Relaxed structures: F-43m ZnSe(111)A on Pnma BaSi2O5(100)

8 cells of ZnSe(111)A on 3 of BaSi2O5(100), with [10-1] along [010]; the film is strained by −0.6% and −4.1% in the plane and +1.5% along its normal. The learned potential PET-MAD placed the film on the substrate, for up to three pairs of terminations. DFT then relaxed up to 6 Å on each side of the interface, with the rest of the substrate held and the rest of the film rigid, and the same atoms of each slab alone.

The interface (18 Ba, 90 O, 56 Se, 36 Si and 56 Zn atoms), relaxed in r2SCAN+rVV10:
256
Lattice="0 7.658 0 -13.742 0 0 0 0 56" pbc="T T F"
Ba -10.48 1.917 6.933
Ba -5.899 1.917 6.933
Ba -1.319 1.917 6.933
O -12.558 0.407 7.279
O -7.978 0.407 7.279
O -3.397 0.407 7.279
O -12.557 3.424 7.281
O -7.977 3.424 7.281
O -3.396 3.424 7.281
O -13.538 5.745 8.253
O -8.957 5.745 8.253
O -4.376 5.745 8.253
Si -13.089 4.213 8.536
Si -8.508 4.213 8.536
Si -3.928 4.213 8.536
Si -13.089 7.277 8.535
Si -8.508 7.277 8.535
Si -3.927 7.277 8.535
O -9.861 0.405 9.063
O -5.281 0.405 9.063
O -0.7 0.405 9.063
O -9.865 3.428 9.062
O -5.284 3.428 9.062
O -0.703 3.428 9.062
O -12.154 4.273 9.887
O -7.573 4.273 9.887
O -2.992 4.273 9.887
O -12.15 7.214 9.883
O -7.569 7.214 9.883
O -2.988 7.214 9.883
Si -10.821 0.359 10.386
Si -6.241 0.359 10.386
Si -1.66 0.359 10.386
Si -10.823 3.472 10.387
Si -6.242 3.472 10.387
Si -1.661 3.472 10.387
O -11.264 1.915 10.666
O -6.683 1.915 10.666
O -2.103 1.915 10.666
O -10.244 4.107 11.707
O -5.664 4.107 11.707
O -1.083 4.107 11.707
O -10.244 7.38 11.707
O -5.664 7.38 11.707
O -1.083 7.38 11.707
Ba -12.746 5.743 12.277
Ba -8.165 5.743 12.277
Ba -3.584 5.743 12.277
Ba -10.158 1.914 13.452
Ba -5.577 1.914 13.452
Ba -0.996 1.914 13.452
O -12.659 0.278 14.023
O -8.078 0.278 14.023
O -3.498 0.278 14.023
O -12.659 3.551 14.023
O -8.078 3.551 14.023
O -3.498 3.551 14.023
O -11.594 5.743 15.044
O -7.013 5.743 15.044
O -2.433 5.743 15.044
Si -12.073 4.201 15.338
Si -7.493 4.201 15.338
Si -2.912 4.201 15.338
Si -12.073 7.286 15.338
Si -7.493 7.286 15.338
Si -2.912 7.286 15.338
O -10.752 0.453 15.834
O -6.171 0.453 15.834
O -1.591 0.453 15.834
O -10.752 3.376 15.834
O -6.171 3.376 15.834
O -1.591 3.376 15.834
O -13.042 4.282 16.654
O -8.462 4.282 16.654
O -3.881 4.282 16.654
O -13.042 7.205 16.654
O -8.462 7.205 16.654
O -3.881 7.205 16.654
Si -9.783 0.372 17.151
Si -5.202 0.372 17.151
Si -0.622 0.372 17.151
Si -9.783 3.457 17.151
Si -5.202 3.457 17.151
Si -0.622 3.457 17.151
O -9.304 1.914 17.445
O -4.723 1.914 17.445
O -0.142 1.914 17.445
O -10.369 4.107 18.466
O -5.788 4.107 18.466
O -1.207 4.107 18.466
O -10.369 7.38 18.466
O -5.788 7.38 18.466
O -1.207 7.38 18.466
Ba -12.448 5.743 19.036
Ba -7.867 5.743 19.036
Ba -3.287 5.743 19.036
Ba -10.455 1.914 20.212
Ba -5.875 1.914 20.212
Ba -1.294 1.914 20.212
O -3.359 0.289 20.686
O -3.365 3.535 20.685
O -8.11 0.302 20.759
O -8.108 3.523 20.76
O -12.448 0.219 20.91
O -12.453 3.6 20.909
O -4.429 5.742 21.676
O -9.086 5.741 21.839
Si -3.952 4.198 21.99
O -13.531 5.738 22.037
Si -3.947 7.284 21.99
Si -8.609 4.188 22.1
Si -8.607 7.293 22.1
Si -13.056 4.185 22.246
Si -13.054 7.291 22.246
O -5.264 0.461 22.468
O -5.272 3.369 22.468
O -0.649 0.472 22.667
O -0.653 3.349 22.667
O -9.863 0.44 22.768
O -9.866 3.38 22.762
O -7.533 4.265 23.319
O -2.992 4.292 23.295
O -7.525 7.217 23.313
O -2.986 7.182 23.294
O -12.128 4.215 23.616
O -12.127 7.255 23.617
Si -6.199 0.398 23.811
Si -6.204 3.429 23.814
Si -1.729 0.397 23.9
Si -1.734 3.42 23.899
Si -10.779 0.387 24.12
O -6.701 1.912 24.078
O -2.293 1.908 24.071
Si -10.778 3.427 24.118
O -11.225 1.907 24.462
O -5.636 7.271 25.048
O -5.642 4.213 25.052
O -1.29 4.141 25.226
O -1.282 7.333 25.225
O -10.149 4.141 25.408
O -10.155 7.326 25.409
Ba -7.834 5.748 25.47
Ba -3.625 5.74 25.528
Ba -13.131 5.731 25.714
Zn -10.068 0.118 27.37
Zn -10.057 3.657 27.361
Se -8.624 1.88 28.042
Zn -13.261 1.879 28.113
Se -12.261 3.957 28.322
Se -12.263 7.46 28.334
Se -5.488 0.16 28.367
Se -1.913 1.877 28.395
Se -5.487 3.58 28.366
Se -8.91 5.71 28.445
Se -1.724 5.706 28.438
Zn -3.186 3.884 28.473
Zn -3.185 7.529 28.491
Zn -6.473 5.697 28.578
Zn -8.788 1.877 30.47
Zn -12.138 3.779 30.74
Zn -5.369 3.755 30.813
Zn -12.137 7.631 30.752
Zn -5.372 7.643 30.816
Zn -1.862 1.876 30.875
Zn -8.793 5.704 30.896
Zn -1.853 5.703 30.893
Se -10.963 1.878 31.632
Se -7.633 0.018 31.657
Se -4.138 1.871 31.7
Se -7.631 3.733 31.657
Se -0.658 3.782 31.691
Se -11.049 5.703 31.702
Se -4.162 5.7 31.675
Se -0.66 7.625 31.692
Zn -10.993 1.875 34.111
Zn -4.122 1.875 34.111
Zn -7.558 3.789 34.111
Zn -0.687 3.789 34.111
Zn -10.993 5.704 34.111
Zn -4.122 5.704 34.111
Zn -7.558 7.618 34.111
Zn -0.687 7.618 34.111
Se -13.254 1.875 34.981
Se -6.383 1.875 34.981
Se -9.819 3.79 34.981
Se -2.948 3.79 34.981
Se -13.254 5.704 34.981
Se -6.383 5.704 34.981
Se -9.819 7.619 34.981
Se -2.948 7.619 34.981
Zn -13.284 1.875 37.42
Zn -6.413 1.875 37.42
Zn -9.848 3.789 37.42
Zn -2.977 3.789 37.42
Zn -13.284 5.704 37.42
Zn -6.413 5.704 37.42
Zn -9.848 7.618 37.42
Zn -2.977 7.618 37.42
Se -8.674 1.875 38.289
Se -1.803 1.875 38.289
Se -12.109 3.79 38.289
Se -5.238 3.79 38.289
Se -8.674 5.704 38.289
Se -1.803 5.704 38.289
Se -12.109 7.619 38.289
Se -5.238 7.619 38.289
Zn -8.703 1.875 40.728
Zn -1.832 1.875 40.728
Zn -12.138 3.789 40.728
Zn -5.267 3.789 40.728
Zn -8.703 5.704 40.728
Zn -1.832 5.704 40.728
Zn -12.138 7.618 40.728
Zn -5.267 7.618 40.728
Se -10.964 1.875 41.598
Se -4.093 1.875 41.598
Se -7.529 3.79 41.598
Se -0.658 3.79 41.598
Se -10.964 5.704 41.598
Se -4.093 5.704 41.598
Se -7.529 7.619 41.598
Se -0.658 7.619 41.598
Zn -10.993 1.875 44.037
Zn -4.122 1.875 44.037
Zn -7.558 3.789 44.037
Zn -0.687 3.789 44.037
Zn -10.993 5.704 44.037
Zn -4.122 5.704 44.037
Zn -7.558 7.618 44.037
Zn -0.687 7.618 44.037
Se -6.376 1.876 44.873
Se -9.81 3.788 44.87
Se -2.941 3.791 44.87
Se -13.247 5.705 44.873
Se -9.812 7.62 44.87
Se -2.939 7.617 44.87
Se -13.252 1.877 44.97
Se -6.381 5.706 44.97
Zn -9.711 0.096 47.288
Zn -6.476 1.878 47.306
Zn -9.706 3.659 47.292
Zn -2.84 3.925 47.288
Zn -13.347 5.707 47.306
Zn -2.835 7.488 47.292
Zn -13.285 1.904 47.416
Zn -6.414 5.733 47.416
Se -1.818 1.874 48.307
Se -12.018 3.804 48.267
Se -5.167 3.802 48.25
Se -8.689 5.703 48.307
Se -12.038 7.631 48.25
Se -5.147 7.633 48.267
Se -8.597 1.874 48.379
Se -1.726 5.703 48.379
Zn -4.06 1.903 49.083
Zn -10.931 5.732 49.083

The strained slab of F-43m ZnSe(111)A alone (56 Se and 56 Zn atoms), relaxed in r2SCAN+rVV10:
112
Lattice="0 7.658 0 -13.742 0 0 0 0 34.56" pbc="T T F"
Zn -10.039 0.099 6.875
Se -5.458 0.185 6.935
Zn -13.218 1.868 6.87
Se -8.543 1.868 6.925
Zn -10.038 3.638 6.875
Se -5.459 3.551 6.934
Zn -3.168 3.928 6.875
Se -12.329 4.014 6.935
Zn -6.347 5.697 6.871
Se -1.673 5.697 6.925
Se -12.33 7.38 6.934
Zn -3.167 7.468 6.875
Se -1.903 1.869 6.98
Se -8.774 5.698 6.981
Zn -8.734 1.867 9.372
Zn -12.196 3.796 9.377
Zn -5.326 3.766 9.376
Zn -1.863 5.696 9.372
Zn -12.197 7.595 9.377
Zn -5.325 7.625 9.377
Zn -1.881 1.867 9.462
Zn -8.752 5.696 9.462
Se -11.01 1.866 10.267
Se -4.145 1.867 10.303
Se -7.571 3.775 10.301
Se -0.7 3.789 10.302
Se -11.016 5.696 10.303
Se -4.139 5.695 10.267
Se -7.571 7.617 10.302
Se -0.7 7.604 10.301
Zn -10.99 1.865 12.728
Zn -4.119 1.865 12.728
Zn -7.555 3.78 12.728
Zn -0.684 3.78 12.728
Zn -10.99 5.694 12.728
Zn -4.119 5.694 12.728
Zn -7.555 7.609 12.728
Zn -0.684 7.609 12.728
Se -13.252 1.866 13.598
Se -6.38 1.866 13.598
Se -9.816 3.78 13.598
Se -2.945 3.78 13.598
Se -13.252 5.695 13.598
Se -6.38 5.695 13.598
Se -9.816 7.609 13.598
Se -2.945 7.609 13.598
Zn -13.281 1.865 16.037
Zn -6.41 1.865 16.037
Zn -9.845 3.78 16.037
Zn -2.974 3.78 16.037
Zn -13.281 5.694 16.037
Zn -6.41 5.694 16.037
Zn -9.845 7.609 16.037
Zn -2.974 7.609 16.037
Se -8.671 1.866 16.906
Se -1.8 1.866 16.906
Se -12.106 3.78 16.906
Se -5.235 3.78 16.906
Se -8.671 5.695 16.906
Se -1.8 5.695 16.906
Se -12.106 7.609 16.906
Se -5.235 7.609 16.906
Zn -8.7 1.865 19.345
Zn -1.829 1.865 19.345
Zn -12.136 3.78 19.345
Zn -5.264 3.78 19.345
Zn -8.7 5.694 19.345
Zn -1.829 5.694 19.345
Zn -12.136 7.609 19.345
Zn -5.264 7.609 19.345
Se -10.961 1.866 20.215
Se -4.09 1.866 20.215
Se -7.526 3.78 20.215
Se -0.655 3.78 20.215
Se -10.961 5.695 20.215
Se -4.09 5.695 20.215
Se -7.526 7.609 20.215
Se -0.655 7.609 20.215
Zn -10.99 1.865 22.654
Zn -4.119 1.865 22.654
Zn -7.555 3.78 22.654
Zn -0.684 3.78 22.654
Zn -10.99 5.694 22.654
Zn -4.119 5.694 22.654
Zn -7.555 7.609 22.654
Zn -0.684 7.609 22.654
Se -6.373 1.866 23.49
Se -9.807 3.779 23.487
Se -2.938 3.782 23.487
Se -13.244 5.695 23.49
Se -9.809 7.611 23.487
Se -2.936 7.608 23.487
Se -13.25 1.867 23.587
Se -6.379 5.696 23.587
Zn -9.708 0.086 25.906
Zn -6.473 1.869 25.923
Zn -9.703 3.65 25.91
Zn -2.837 3.915 25.906
Zn -13.344 5.698 25.923
Zn -2.832 7.479 25.91
Zn -13.282 1.895 26.033
Zn -6.411 5.724 26.033
Se -1.815 1.865 26.924
Se -12.015 3.794 26.885
Se -5.164 3.793 26.867
Se -8.686 5.694 26.924
Se -12.035 7.622 26.867
Se -5.144 7.623 26.885
Se -8.594 1.864 26.996
Se -1.723 5.693 26.996
Zn -4.057 1.894 27.7
Zn -10.928 5.723 27.7

The interface (18 Ba, 90 O, 56 Se, 36 Si and 56 Zn atoms), relaxed in r2SCAN+rVV10:
256
Lattice="0 7.658 0 -13.742 0 0 0 0 57.6" pbc="T T F"
Ba -10.48 1.917 6.512
Ba -5.899 1.917 6.512
Ba -1.319 1.917 6.512
O -12.558 0.407 6.858
O -7.978 0.407 6.858
O -3.397 0.407 6.858
O -12.557 3.424 6.861
O -7.977 3.424 6.861
O -3.396 3.424 6.861
O -13.538 5.745 7.833
O -8.957 5.745 7.833
O -4.376 5.745 7.833
Si -13.089 4.213 8.116
Si -8.508 4.213 8.116
Si -3.928 4.213 8.116
Si -13.089 7.277 8.115
Si -8.508 7.277 8.115
Si -3.927 7.277 8.115
O -9.861 0.405 8.643
O -5.281 0.405 8.643
O -0.7 0.405 8.643
O -9.865 3.428 8.642
O -5.284 3.428 8.642
O -0.703 3.428 8.642
O -12.154 4.273 9.467
O -7.573 4.273 9.467
O -2.992 4.273 9.467
O -12.15 7.214 9.463
O -7.569 7.214 9.463
O -2.988 7.214 9.463
Si -10.821 0.359 9.966
Si -6.241 0.359 9.966
Si -1.66 0.359 9.966
Si -10.823 3.472 9.966
Si -6.242 3.472 9.966
Si -1.661 3.472 9.966
O -11.264 1.915 10.246
O -6.683 1.915 10.246
O -2.103 1.915 10.246
O -10.244 4.107 11.287
O -5.664 4.107 11.287
O -1.083 4.107 11.287
O -10.244 7.38 11.287
O -5.664 7.38 11.287
O -1.083 7.38 11.287
Ba -12.746 5.743 11.857
Ba -8.165 5.743 11.857
Ba -3.584 5.743 11.857
Ba -10.158 1.914 13.032
Ba -5.577 1.914 13.032
Ba -0.996 1.914 13.032
O -12.659 0.278 13.602
O -8.078 0.278 13.602
O -3.498 0.278 13.602
O -12.659 3.551 13.602
O -8.078 3.551 13.602
O -3.498 3.551 13.602
O -11.594 5.743 14.624
O -7.013 5.743 14.624
O -2.433 5.743 14.624
Si -12.073 4.201 14.918
Si -7.493 4.201 14.918
Si -2.912 4.201 14.918
Si -12.073 7.286 14.918
Si -7.493 7.286 14.918
Si -2.912 7.286 14.918
O -10.752 0.453 15.414
O -6.171 0.453 15.414
O -1.591 0.453 15.414
O -10.752 3.376 15.414
O -6.171 3.376 15.414
O -1.591 3.376 15.414
O -13.042 4.282 16.234
O -8.462 4.282 16.234
O -3.881 4.282 16.234
O -13.042 7.205 16.234
O -8.462 7.205 16.234
O -3.881 7.205 16.234
Si -9.783 0.372 16.73
Si -5.202 0.372 16.73
Si -0.622 0.372 16.73
Si -9.783 3.457 16.73
Si -5.202 3.457 16.73
Si -0.622 3.457 16.73
O -9.304 1.914 17.024
O -4.723 1.914 17.024
O -0.142 1.914 17.024
O -10.369 4.107 18.046
O -5.788 4.107 18.046
O -1.207 4.107 18.046
O -10.369 7.38 18.046
O -5.788 7.38 18.046
O -1.207 7.38 18.046
Ba -12.448 5.743 18.616
Ba -7.867 5.743 18.616
Ba -3.287 5.743 18.616
Ba -10.455 1.914 19.791
Ba -5.875 1.914 19.791
Ba -1.294 1.914 19.791
O -7.99 3.544 20.338
O -12.553 0.282 20.358
O -7.975 0.286 20.353
O -3.398 0.288 20.359
O -12.572 3.542 20.353
O -3.394 3.548 20.359
O -13.585 5.745 21.402
O -9.012 5.746 21.386
O -4.409 5.746 21.415
Si -13.142 4.187 21.676
Si -8.565 4.188 21.658
Si -3.968 4.187 21.683
Si -13.124 7.298 21.681
Si -8.548 7.297 21.673
Si -3.96 7.303 21.687
O -5.286 0.449 22.196
O -9.868 0.452 22.185
O -0.698 0.457 22.194
O -9.892 3.378 22.158
O -5.305 3.384 22.168
O -0.726 3.384 22.184
O -12.172 4.238 22.993
O -7.603 4.241 22.977
O -3.012 4.227 23.011
O -12.15 7.23 22.996
O -7.579 7.23 22.989
O -2.985 7.252 22.999
Si -10.812 0.384 23.526
Si -6.246 0.389 23.528
Si -1.64 0.388 23.539
Si -10.822 3.437 23.509
Si -6.256 3.445 23.506
Si -1.656 3.442 23.537
O -11.289 1.911 23.804
O -6.724 1.918 23.793
O -2.108 1.913 23.834
O -10.272 4.221 24.761
O -5.73 4.244 24.759
O -1.106 4.23 24.789
O -10.271 7.267 24.79
O -5.723 7.276 24.801
O -1.095 7.262 24.796
Ba -12.757 5.731 25.123
Ba -8.199 5.729 25.119
Ba -3.643 5.751 25.121
Se -4.57 4.288 28.075
Se -10.714 5.08 28.381
Zn -3.119 3.676 29.802
Zn -5.919 4.806 29.944
Zn -9.688 3.451 30.01
Zn -12.601 5.061 30.016
Zn -9.693 6.663 30.022
Se -8.615 1.207 30.743
Zn -6.256 1.169 30.725
Zn -2.649 7 30.707
Zn -13.156 1.222 30.841
Se -1.719 1.485 30.948
Se -1.36 5.029 30.872
Se -8.166 5.043 31.033
Se -4.993 6.844 31.073
Se -11.824 3.112 31.195
Se -11.846 6.999 31.217
Se -4.967 3.02 31.323
Zn -8.428 1.208 33.359
Zn -1.511 5.021 33.41
Zn -1.554 1.232 33.458
Zn -8.371 5.034 33.466
Zn -4.981 6.944 33.519
Zn -11.844 3.126 33.595
Zn -11.846 6.948 33.611
Zn -4.978 3.125 33.663
Se -10.664 1.207 34.388
Se -3.793 1.207 34.388
Se -7.229 3.122 34.388
Se -0.358 3.122 34.388
Se -10.664 5.036 34.388
Se -3.793 5.036 34.388
Se -7.229 6.951 34.388
Se -0.358 6.951 34.388
Zn -10.694 1.207 36.827
Zn -3.822 1.207 36.827
Zn -7.258 3.121 36.827
Zn -0.387 3.121 36.827
Zn -10.694 5.036 36.827
Zn -3.822 5.036 36.827
Zn -7.258 6.95 36.827
Zn -0.387 6.95 36.827
Se -12.955 1.207 37.697
Se -6.084 1.207 37.697
Se -9.519 3.122 37.697
Se -2.648 3.122 37.697
Se -12.955 5.036 37.697
Se -6.084 5.036 37.697
Se -9.519 6.951 37.697
Se -2.648 6.951 37.697
Zn -12.984 1.207 40.136
Zn -6.113 1.207 40.136
Zn -9.548 3.121 40.136
Zn -2.677 3.121 40.136
Zn -12.984 5.036 40.136
Zn -6.113 5.036 40.136
Zn -9.548 6.95 40.136
Zn -2.677 6.95 40.136
Se -8.374 1.207 41.005
Se -1.503 1.207 41.005
Se -11.809 3.122 41.005
Se -4.939 3.122 41.005
Se -8.374 5.036 41.005
Se -1.503 5.036 41.005
Se -11.809 6.951 41.005
Se -4.939 6.951 41.005
Zn -8.403 1.207 43.444
Zn -1.532 1.207 43.444
Zn -11.839 3.121 43.444
Zn -4.968 3.121 43.444
Zn -8.403 5.036 43.444
Zn -1.532 5.036 43.444
Zn -11.839 6.95 43.444
Zn -4.968 6.95 43.444
Se -10.664 1.207 44.314
Se -3.793 1.207 44.314
Se -7.229 3.122 44.314
Se -0.358 3.122 44.314
Se -10.664 5.036 44.314
Se -3.793 5.036 44.314
Se -7.229 6.951 44.314
Se -0.358 6.951 44.314
Zn -10.647 1.212 46.749
Zn -3.798 1.214 46.747
Zn -7.205 3.111 46.749
Zn -0.333 3.145 46.749
Zn -10.669 5.043 46.747
Zn -3.776 5.041 46.749
Zn -0.335 6.94 46.749
Zn -7.204 6.974 46.749
Se -12.922 1.213 47.629
Se -6.035 1.214 47.604
Se -9.463 3.145 47.627
Se -2.591 3.111 47.628
Se -12.906 5.043 47.604
Se -6.051 5.042 47.629
Se -9.462 6.939 47.628
Se -2.592 6.974 47.627
Zn -12.411 1.218 49.991
Zn -6.02 1.221 50.044
Zn -9.681 2.755 50.01
Zn -2.808 3.502 50.008
Zn -5.54 5.047 49.991
Zn -12.891 5.05 50.044
Zn -2.811 6.584 50.01
Zn -9.679 7.331 50.008
Se -8.238 1.215 51.06
Se -4.864 3.085 51.079
Se -11.737 3.184 51.077
Se -1.367 5.044 51.06
Se -11.735 6.914 51.079
Se -4.866 7.013 51.077

The strained slab of F-43m ZnSe(111)A alone (56 Se and 56 Zn atoms), relaxed in r2SCAN+rVV10:
112
Lattice="0 7.658 0 -13.742 0 0 0 0 35.84" pbc="T T F"
Se -10.739 5.042 6.599
Se -3.871 5.034 6.596
Zn -9.693 3.46 8.221
Zn -2.818 3.458 8.225
Zn -9.695 6.618 8.226
Zn -2.826 6.612 8.215
Zn -12.602 5.036 8.269
Zn -5.727 5.039 8.265
Se -8.655 1.208 8.945
Se -1.788 1.207 8.941
Zn -13.205 1.209 8.967
Zn -6.333 1.209 8.963
Se -8.11 5.036 9.186
Se -1.242 5.04 9.19
Se -11.828 3.058 9.392
Se -4.958 3.058 9.389
Se -11.832 7.017 9.393
Se -4.958 7.02 9.39
Zn -8.426 1.206 11.56
Zn -1.555 1.207 11.56
Zn -8.359 5.037 11.622
Zn -1.492 5.037 11.625
Zn -11.834 3.123 11.781
Zn -4.965 3.124 11.779
Zn -4.964 6.95 11.78
Zn -11.834 6.95 11.781
Se -10.653 1.207 12.553
Se -3.782 1.207 12.553
Se -7.218 3.122 12.553
Se -0.347 3.122 12.553
Se -10.653 5.036 12.553
Se -3.782 5.036 12.553
Se -7.218 6.951 12.553
Se -0.347 6.951 12.553
Zn -10.682 1.207 14.992
Zn -3.811 1.207 14.992
Zn -7.247 3.121 14.992
Zn -0.376 3.121 14.992
Zn -10.682 5.036 14.992
Zn -3.811 5.036 14.992
Zn -7.247 6.95 14.992
Zn -0.376 6.95 14.992
Se -12.944 1.207 15.861
Se -6.072 1.207 15.861
Se -9.508 3.122 15.861
Se -2.637 3.122 15.861
Se -12.944 5.036 15.861
Se -6.072 5.036 15.861
Se -9.508 6.951 15.861
Se -2.637 6.951 15.861
Zn -12.973 1.207 18.3
Zn -6.102 1.207 18.3
Zn -9.537 3.121 18.3
Zn -2.666 3.121 18.3
Zn -12.973 5.036 18.3
Zn -6.102 5.036 18.3
Zn -9.537 6.95 18.3
Zn -2.666 6.95 18.3
Se -8.363 1.207 19.17
Se -1.492 1.207 19.17
Se -11.798 3.122 19.17
Se -4.927 3.122 19.17
Se -8.363 5.036 19.17
Se -1.492 5.036 19.17
Se -11.798 6.951 19.17
Se -4.927 6.951 19.17
Zn -8.392 1.207 21.609
Zn -1.521 1.207 21.609
Zn -11.827 3.121 21.609
Zn -4.957 3.121 21.609
Zn -8.392 5.036 21.609
Zn -1.521 5.036 21.609
Zn -11.827 6.95 21.609
Zn -4.957 6.95 21.609
Se -10.653 1.207 22.479
Se -3.782 1.207 22.479
Se -7.218 3.122 22.479
Se -0.347 3.122 22.479
Se -10.653 5.036 22.479
Se -3.782 5.036 22.479
Se -7.218 6.951 22.479
Se -0.347 6.951 22.479
Zn -10.636 1.212 24.913
Zn -3.787 1.213 24.911
Zn -7.194 3.111 24.914
Zn -0.322 3.144 24.914
Zn -10.658 5.042 24.911
Zn -3.765 5.041 24.913
Zn -0.323 6.94 24.914
Zn -7.193 6.973 24.914
Se -12.911 1.213 25.794
Se -6.024 1.214 25.769
Se -9.452 3.145 25.792
Se -2.58 3.11 25.793
Se -12.895 5.043 25.769
Se -6.04 5.042 25.794
Se -9.451 6.939 25.793
Se -2.581 6.974 25.792
Zn -12.399 1.218 28.156
Zn -6.009 1.221 28.208
Zn -9.67 2.755 28.174
Zn -2.797 3.502 28.173
Zn -12.88 5.05 28.208
Zn -5.529 5.047 28.156
Zn -2.799 6.584 28.174
Zn -9.668 7.331 28.173
Se -8.226 1.214 29.225
Se -4.853 3.085 29.244
Se -11.726 3.184 29.242
Se -1.355 5.043 29.225
Se -11.723 6.914 29.244
Se -4.855 7.013 29.242
